Relaxed structures from a DFT study of randomly placed N vacancies in HfN (Fm-3m); 12.0 per 100 lattice sites, or 24% of the N sites

They can include metastable forms, forms that only their symmetry keeps from distorting, and reference structures, such as a clean host or a free molecule. Many lattices were held, and may come from another functional. Learned potentials proposed many of the starting structures, and made any amorphous part.

A periodic cell (104 Hf and 79 N atoms), relaxed in PBEsol with the lattice free:
183
Lattice="6.732 -8.9657 6.7322 -11.2121 -6.7272 -0.0119 4.4785 -6.7365 -11.2272" pbc="T T T"
N -4.496 -15.718 -8.995
Hf -4.514 -13.476 -8.954
Hf 0.01 -13.496 -8.959
N -4.489 -11.219 -8.974
Hf -2.257 -11.193 -9.024
Hf 2.241 -11.221 -9.005
N -2.264 -8.971 -8.973
N 2.248 -8.993 -8.961
Hf 4.48 -8.96 -8.999
Hf 0.01 -8.93 -8.965
Hf 2.217 -6.798 -8.962
N 4.487 -6.728 -8.95
Hf -2.221 -17.945 -6.757
Hf 0 -15.695 -6.773
Hf 2.184 -13.469 -6.753
Hf -4.499 -11.234 -6.757
Hf -2.237 -8.99 -6.796
N -0.001 -8.97 -6.762
Hf 2.238 -8.985 -6.78
Hf 4.466 -6.735 -6.762
N 0.007 -17.978 -6.741
Hf -4.521 -15.681 -6.744
N 2.26 -15.698 -6.743
N 4.479 -13.468 -6.74
Hf 6.755 -13.477 -6.709
N -4.492 -13.449 -6.742
Hf -2.22 -13.435 -6.71
N 0.002 -13.443 -6.719
N -6.717 -11.223 -6.746
N -2.258 -11.219 -6.746
Hf -0.007 -11.223 -6.694
N 2.247 -11.233 -6.745
Hf 4.473 -11.206 -6.718
N 6.711 -11.235 -6.737
N -4.48 -8.973 -6.724
N 4.478 -8.981 -6.741
Hf 0.001 -6.708 -6.727
N 2.231 -6.733 -6.74
Hf 2.245 -4.497 -6.704
Hf -6.738 -11.159 -4.555
Hf 0.027 -4.471 -4.567
N 0.01 -20.184 -4.515
Hf 2.237 -20.147 -4.491
N -2.25 -17.952 -4.543
Hf -0.027 -17.966 -4.517
Hf 4.445 -17.966 -4.492
N 2.248 -17.947 -4.517
N -4.484 -15.693 -4.511
Hf 2.255 -15.7 -4.479
N 4.479 -15.692 -4.511
Hf 11.184 -15.696 -4.483
Hf 6.714 -15.645 -4.496
Hf -4.433 -13.468 -4.494
Hf -0.018 -13.453 -4.519
N 2.254 -13.452 -4.517
N -2.265 -13.429 -4.508
Hf 4.493 -13.443 -4.493
N 6.708 -13.444 -4.499
Hf 8.97 -13.4 -4.524
Hf -2.239 -11.253 -4.487
Hf 2.215 -11.251 -4.476
N -4.487 -11.216 -4.513
N -0.009 -11.227 -4.516
N 4.487 -11.227 -4.514
Hf 6.764 -11.203 -4.527
N -6.714 -8.97 -4.514
Hf -4.533 -8.976 -4.487
Hf -0.014 -8.97 -4.537
Hf 4.535 -9.023 -4.484
N -4.49 -6.717 -4.512
Hf -2.216 -6.728 -4.466
N 0.006 -6.704 -4.519
Hf 2.195 -6.68 -4.451
N 2.235 -4.501 -4.509
Hf -2.249 -15.721 -4.446
Hf 0.005 -20.231 -2.266
Hf -2.207 -17.905 -2.287
Hf 2.271 -17.944 -2.267
Hf 4.487 -15.7 -2.254
N -4.477 -13.451 -2.258
N 4.473 -13.479 -2.255
Hf 6.715 -13.482 -2.252
Hf -4.454 -11.208 -2.262
Hf -0.001 -11.176 -2.267
N 2.235 -11.214 -2.257
Hf 4.442 -11.201 -2.305
N -4.483 -8.981 -2.252
N -6.735 -6.713 -2.27
Hf -4.455 -6.73 -2.311
Hf -0.014 -6.741 -2.271
Hf 2.233 -4.479 -2.254
Hf -4.525 -15.697 -2.248
Hf -0.008 -15.733 -2.218
N 2.254 -15.701 -2.241
N 6.71 -15.686 -2.243
Hf 2.264 -13.451 -2.246
Hf -2.252 -13.435 -2.248
N -2.278 -11.221 -2.246
N -8.953 -8.966 -2.241
Hf -2.293 -8.953 -2.214
Hf 2.287 -8.972 -2.21
N 4.486 -8.963 -2.24
Hf -6.719 -8.903 -2.222
Hf 4.48 -6.78 -2.226
N -2.239 -6.713 -2.25
N 2.243 -6.727 -2.242
Hf -2.312 -4.47 -2.202
Hf -0.014 -2.204 -2.191
Hf 2.188 -11.226 -0.063
Hf 2.233 -6.733 -0.056
Hf 0.018 -17.937 -0.008
N -4.485 -15.683 -0.014
Hf -2.239 -15.696 0.012
N 0.016 -15.681 0.012
Hf 2.222 -15.671 -0.022
N 4.48 -15.681 -0.019
Hf -4.479 -13.485 -0.041
N -2.254 -13.452 0.013
Hf 0.003 -13.454 0.015
N 2.241 -13.462 -0.018
N 6.739 -13.469 -0.027
Hf 4.488 -13.436 -0.047
Hf -6.712 -11.183 0.04
N -4.468 -11.234 -0.021
Hf -2.237 -11.199 -0.027
N -0.024 -11.222 -0.017
Hf 6.758 -11.215 -0.038
Hf -8.957 -9.005 -0.024
N -6.743 -8.979 -0.032
Hf -4.501 -8.983 -0.047
N -2.245 -8.981 -0.007
Hf 0.012 -8.984 0.046
N 2.251 -8.957 -0.003
Hf 4.5 -8.981 0
N 4.478 -6.754 0.006
Hf -6.683 -6.725 0.001
Hf -2.193 -6.734 -0.024
N 0.005 -6.732 0.015
N -6.75 -4.488 -0.032
Hf -4.501 -4.521 -0.014
N -2.238 -4.506 -0.002
Hf -0.003 -4.488 0.024
N 2.253 -4.494 0.019
Hf -2.224 -2.306 -0.006
N -0.003 -2.248 0.022
Hf -4.474 -15.711 2.204
N -2.234 -15.679 2.241
Hf -0.007 -15.707 2.207
N -4.477 -13.457 2.24
Hf -2.237 -13.455 2.231
N 0.002 -13.465 2.239
Hf 2.23 -13.445 2.211
N -6.738 -11.228 2.219
Hf -4.501 -11.211 2.232
N -2.242 -11.221 2.237
Hf -0.038 -11.198 2.234
Hf -6.73 -8.967 2.177
Hf -2.207 -8.965 2.222
N -0.003 -8.963 2.244
Hf 2.262 -8.973 2.232
N -2.219 -6.727 2.245
Hf -0.011 -6.746 2.239
N 2.24 -6.731 2.243
Hf 4.488 -6.74 2.242
N -0.004 -4.495 2.246
Hf 2.271 -4.448 2.245
Hf -2.219 -17.948 2.299
Hf 4.525 -11.216 2.272
N 4.492 -8.948 2.251
Hf -2.263 -15.718 4.433
Hf 4.483 -9.026 4.438
N -4.482 -15.679 4.478
Hf -4.494 -13.466 4.517
Hf 0.036 -13.455 4.515
N 2.234 -13.464 4.478
N -2.231 -13.442 4.467
Hf -2.268 -11.189 4.486
N -0.015 -11.222 4.488
Hf 2.272 -11.205 4.494
N 4.497 -11.219 4.502
Hf 0.026 -8.991 4.483
N 2.236 -8.955 4.479
N 4.495 -6.705 4.476

A periodic cell (104 Hf and 79 N atoms), relaxed in PBEsol with the lattice free:
183
Lattice="-11.2131 -0.0006 -6.7155 -4.4892 8.9742 8.9615 4.4927 8.9801 -8.9657" pbc="T T T"
N -6.736 8.981 -13.444
Hf -4.494 8.962 -13.433
N -6.743 6.728 -11.207
Hf -4.465 6.697 -11.207
N -8.939 8.982 -11.202
Hf -6.741 8.985 -11.215
Hf -2.224 8.961 -11.215
N 0.014 8.974 -11.189
N -6.723 11.227 -11.19
Hf -4.454 11.24 -11.184
Hf -9.01 4.495 -8.958
N -8.959 6.724 -8.965
Hf -2.241 6.739 -9.006
Hf -6.715 6.786 -8.976
N -4.486 6.752 -8.981
Hf -8.947 8.986 -8.963
N -6.735 8.982 -8.957
N -2.229 8.964 -8.982
Hf -0.018 9.011 -9.008
N 2.255 8.984 -8.972
Hf -6.706 11.216 -8.991
N -4.5 11.218 -8.961
N -6.712 13.445 -8.961
Hf -4.44 8.985 -8.905
N -8.95 11.233 -8.947
Hf -2.223 11.211 -8.941
Hf -8.971 13.468 -8.929
Hf -8.942 2.268 -6.751
N -6.715 2.25 -6.735
N -8.979 4.494 -6.719
Hf -6.72 4.467 -6.689
N -4.49 4.495 -6.712
Hf -2.284 4.455 -6.74
N -11.196 6.717 -6.696
Hf -8.994 6.749 -6.71
N -6.724 6.73 -6.718
Hf -4.51 6.731 -6.728
Hf 0.022 6.739 -6.716
N 2.263 6.742 -6.718
N -8.949 8.978 -6.702
Hf -6.703 8.973 -6.716
N -4.488 8.98 -6.719
Hf -2.252 8.974 -6.73
Hf 2.3 8.98 -6.735
N -11.198 11.22 -6.712
Hf -9.009 11.201 -6.724
N -6.724 11.22 -6.718
Hf -4.477 11.229 -6.723
N 2.269 11.222 -6.734
Hf -0.015 11.265 -6.717
N -8.954 13.463 -6.721
Hf -6.7 13.474 -6.73
N -4.499 13.468 -6.71
Hf -2.281 13.487 -6.684
Hf -8.913 15.681 -6.718
N -6.708 15.697 -6.725
Hf -11.239 2.235 -4.47
Hf -6.732 2.239 -4.513
N -4.482 2.266 -4.499
N -11.198 4.466 -4.497
N -6.706 4.483 -4.518
Hf -4.467 4.517 -4.477
N -2.248 4.468 -4.481
Hf -0.029 4.528 -4.456
N 2.236 4.494 -4.484
Hf -8.965 4.55 -4.458
Hf -11.174 6.704 -4.46
N -8.959 6.721 -4.495
Hf -6.729 6.749 -4.505
N -4.487 6.73 -4.487
Hf -2.206 6.73 -4.506
N 0.031 6.723 -4.489
Hf 2.207 6.753 -4.501
Hf -8.946 8.953 -4.469
N -6.714 8.994 -4.491
Hf -4.503 8.967 -4.476
Hf -0.036 8.979 -4.486
Hf -11.201 11.238 -4.463
N -8.952 11.231 -4.488
Hf -6.735 11.198 -4.454
N -4.496 11.218 -4.476
Hf -2.204 11.236 -4.483
N 0.016 11.226 -4.483
Hf 2.195 11.175 -4.493
Hf -4.448 13.393 -4.486
N -11.221 13.456 -4.464
Hf -8.976 13.469 -4.483
N -6.727 13.456 -4.479
N -8.974 15.682 -4.48
Hf -6.783 15.701 -4.489
N -2.256 13.479 -4.448
Hf -0.047 13.451 -4.45
Hf -11.186 15.736 -4.446
Hf -11.162 4.442 -2.252
Hf -6.725 4.475 -2.275
N -4.473 4.479 -2.258
Hf 0.016 6.717 -2.254
Hf -8.991 11.26 -2.25
Hf 0.026 11.258 -2.268
Hf -11.203 13.449 -2.251
N -8.962 13.481 -2.256
Hf 0.022 15.703 -2.278
N -2.243 2.243 -2.247
Hf 0.028 2.238 -2.227
Hf -4.477 2.25 -2.231
N -8.977 4.466 -2.23
Hf -2.253 4.465 -2.234
N 0.025 4.48 -2.249
Hf -8.945 6.699 -2.236
Hf -4.482 6.724 -2.226
Hf -11.238 8.998 -2.219
Hf -6.7 9.013 -2.225
N -4.496 8.992 -2.246
Hf -2.262 8.96 -2.227
Hf -13.436 11.218 -2.24
N -11.23 11.223 -2.234
N -6.719 11.228 -2.239
Hf -4.529 11.223 -2.232
Hf -6.729 13.46 -2.218
N -4.489 13.474 -2.234
Hf -2.237 13.522 -2.225
N 0.01 13.472 -2.237
N -6.718 15.688 -2.231
Hf -4.494 15.718 -2.205
N -2.232 15.723 -2.239
Hf -0.018 0.052 0.006
N -4.473 2.252 -0.003
Hf -2.28 2.257 0.028
N -0.023 2.259 -0.01
Hf -8.985 4.482 -0.012
Hf -4.477 4.506 -0.034
N -2.239 4.474 0.007
Hf -0.01 4.501 0.021
N -13.456 6.727 -0.005
Hf -11.222 6.732 0.046
N -8.979 6.719 0.022
N -4.486 6.734 0.01
Hf -2.237 6.74 0.015
Hf -6.726 6.768 0.03
Hf -8.965 8.911 0.012
Hf -4.464 8.938 -0.02
Hf -13.453 8.954 -0.044
N -11.221 8.96 -0.002
N -6.716 8.986 0.019
N -2.269 8.99 0.013
Hf -0.035 8.968 -0.016
N -13.465 11.219 -0.014
Hf -11.253 11.157 0.001
Hf -6.695 11.21 0.002
N -4.487 11.205 0
Hf -2.216 11.221 0.042
Hf -0.025 13.411 -0.013
Hf -8.913 13.521 0.012
N -6.705 13.462 0.001
Hf -4.478 13.465 -0.029
N -2.253 13.465 -0.009
N -4.485 15.72 -0.007
Hf -2.306 15.704 0.024
Hf -2.196 4.476 2.241
Hf -8.973 6.716 2.2
Hf -4.528 6.721 2.241
N -6.743 6.756 2.238
Hf -11.175 8.982 2.21
N -8.968 8.968 2.235
Hf -6.753 8.972 2.229
N -4.492 8.986 2.239
Hf -2.254 8.999 2.25
N -6.738 11.205 2.25
Hf -4.491 11.185 2.225
N -2.259 11.224 2.248
Hf -2.199 13.475 2.222
Hf -8.997 11.233 2.272
Hf -6.678 6.717 4.465
N -4.504 6.741 4.508
Hf -2.284 6.745 4.465
Hf -8.96 9.021 4.495
N -6.716 8.992 4.485
Hf -4.478 8.971 4.493
N -2.265 8.992 4.499
Hf -6.746 11.232 4.459
N -4.488 11.231 4.484
Hf -6.744 8.962 6.734
N -4.509 8.975 6.726

A periodic cell (104 Hf and 79 N atoms), relaxed in PBEsol with the lattice free:
183
Lattice="0.0006 -8.9804 8.9751 -4.4852 8.9831 8.9775 -13.4546 -2.245 -2.2447" pbc="T T T"
N -13.451 -2.264 0.016
Hf -11.214 -2.233 -0.01
N -8.979 -2.242 -0.01
Hf -6.711 -2.184 -0.048
N -11.233 -0.001 0.001
Hf -8.958 -0.05 0.008
Hf -4.501 -0.02 0.023
N -2.251 -0.021 0.001
N -13.459 -4.48 2.249
Hf -11.194 -4.462 2.244
N -8.962 -4.482 2.242
Hf -13.471 -2.251 2.227
Hf -8.97 -2.256 2.246
N -13.436 -0.017 2.243
Hf -11.187 0.013 2.217
N -8.991 0.003 2.245
Hf -6.777 0.045 2.224
Hf -2.203 0.024 2.225
N -11.232 2.234 2.248
N -2.248 2.232 2.243
Hf -4.504 -2.281 2.268
N -2.231 -2.265 2.258
N -11.206 -2.245 2.253
Hf -8.957 2.25 2.291
Hf -6.714 2.219 4.438
Hf -11.207 -6.757 4.539
N -13.458 -6.726 4.486
N -8.984 -6.741 4.503
Hf -13.459 -4.518 4.515
N -11.205 -4.484 4.506
Hf -8.984 -4.501 4.476
Hf -4.479 -4.484 4.485
N -2.255 -4.503 4.506
Hf -0.028 -4.477 4.498
N -8.971 -2.252 4.486
N -13.448 -2.236 4.496
Hf -11.177 -2.244 4.503
Hf -6.719 -2.213 4.498
N -4.471 -2.244 4.497
Hf -2.262 -2.224 4.495
N -15.687 -0.012 4.481
Hf -13.494 0.036 4.496
N -11.21 -0.001 4.477
Hf -8.961 0.007 4.492
Hf -4.475 0.002 4.523
N -2.244 0.002 4.5
Hf -15.717 2.228 4.521
N -13.446 2.241 4.475
Hf -11.206 2.245 4.475
N -8.978 2.246 4.476
N -4.48 2.241 4.497
Hf -2.263 2.201 4.483
Hf -13.493 4.422 4.49
Hf -8.984 4.497 4.495
Hf -11.152 -8.983 6.731
N -8.973 -8.974 6.728
Hf -13.416 -6.677 6.745
N -11.198 -6.729 6.718
Hf -8.944 -6.721 6.668
N -6.734 -6.731 6.735
Hf -4.495 -6.705 6.707
N -2.237 -6.731 6.731
Hf -0.014 -6.713 6.703
N -13.431 -4.474 6.723
Hf -11.209 -4.485 6.712
N -8.968 -4.47 6.726
N -4.483 -4.494 6.73
Hf -2.246 -4.519 6.738
Hf -13.457 -2.278 6.728
N -15.688 -2.237 6.723
N -11.193 -2.241 6.726
Hf -8.934 -2.237 6.711
N -6.725 -2.244 6.744
Hf -4.503 -2.245 6.667
N -2.224 -2.246 6.723
Hf -15.644 -0.04 6.747
N -13.431 -0.008 6.717
Hf -11.207 -0.003 6.747
N -8.983 -0.007 6.718
N -4.474 0.001 6.728
N -11.22 2.241 6.711
Hf -13.413 2.268 6.748
Hf -8.988 2.262 6.679
Hf -4.436 2.276 6.682
Hf -15.667 4.543 6.724
N -13.435 4.498 6.724
Hf -11.21 4.497 6.705
N -8.978 4.5 6.732
N -4.496 4.495 6.73
N -15.7 6.737 6.738
Hf -8.978 6.697 6.712
Hf -4.475 6.699 6.707
Hf -6.761 -8.983 6.754
Hf -6.72 -4.51 6.781
Hf -6.709 0.001 6.798
Hf -2.278 0.007 6.762
Hf -6.725 4.503 6.792
Hf -13.44 6.727 6.773
N -6.718 6.731 6.759
Hf -8.948 -0.024 8.914
Hf -13.484 0.069 8.936
N -6.743 -8.972 8.962
Hf -13.486 -8.949 8.998
N -13.451 -6.753 8.972
Hf -11.246 -6.77 8.963
Hf -6.658 -6.77 8.974
Hf -2.309 -6.806 8.967
N -4.498 -6.719 8.971
Hf -13.486 -4.559 8.973
Hf -8.932 -4.456 8.976
N -6.726 -4.493 8.972
Hf -4.509 -4.503 8.979
Hf -15.751 -2.188 8.958
Hf -11.18 -2.175 8.991
N -8.967 -2.245 8.965
Hf -6.776 -2.217 8.992
Hf -2.198 -2.199 8.955
N -15.705 0.008 8.982
N -11.208 0.003 8.96
N -6.721 0.003 8.98
Hf -4.493 0.01 8.977
Hf -15.691 2.229 8.98
Hf -11.245 2.179 8.988
Hf -6.741 2.23 9.042
N -13.444 2.254 8.98
Hf -17.915 4.463 8.978
N -15.707 4.502 8.975
Hf -13.508 4.484 8.978
Hf -8.944 4.535 8.97
N -6.738 4.522 8.982
Hf -4.536 4.523 8.97
N -8.953 6.727 8.976
N -4.503 6.734 8.976
Hf -6.768 6.759 8.979
Hf -4.49 8.933 8.99
Hf -2.249 -4.54 11.147
Hf -13.443 -6.708 11.181
N -6.742 -6.715 11.192
N -13.453 -4.499 11.228
Hf -11.233 -4.473 11.226
N -8.977 -4.475 11.216
Hf -6.72 -4.48 11.176
N -4.484 -4.487 11.215
Hf -13.449 -2.294 11.196
N -11.206 -2.26 11.213
Hf -8.964 -2.273 11.249
N -15.706 -2.245 11.222
N -6.726 -2.237 11.225
Hf -15.711 -0.057 11.217
Hf -11.219 -0.028 11.183
Hf -6.68 0.026 11.162
N -4.483 0.001 11.233
N -11.203 2.232 11.206
Hf -13.376 2.296 11.239
Hf -11.206 4.452 11.208
N -8.959 4.486 11.219
Hf -6.739 4.455 11.185
N -4.494 4.501 11.232
Hf -4.497 -6.666 11.251
Hf -15.675 -4.425 11.253
Hf -4.519 -2.274 11.275
Hf -9.003 2.291 11.282
N -6.722 2.253 11.25
Hf -4.46 2.269 11.262
Hf -11.178 -2.243 13.443
N -15.709 -4.478 13.47
N -11.185 -4.469 13.455
Hf -4.488 -4.483 13.464
N -8.971 -2.257 13.47
Hf -15.742 -2.227 13.47
Hf -6.746 -2.197 13.465
N -4.49 -2.238 13.473
N -15.722 0.008 13.478
Hf -13.504 0.03 13.47
Hf -8.968 -0.004 13.469
Hf -4.432 -0.006 13.462
Hf -11.199 2.186 13.452
N -4.477 2.242 13.474
N -8.958 2.254 13.464
Hf -6.751 2.26 13.472
N -11.224 -2.249 15.696
N -4.474 -0.015 15.714
Hf -6.688 0.023 15.754
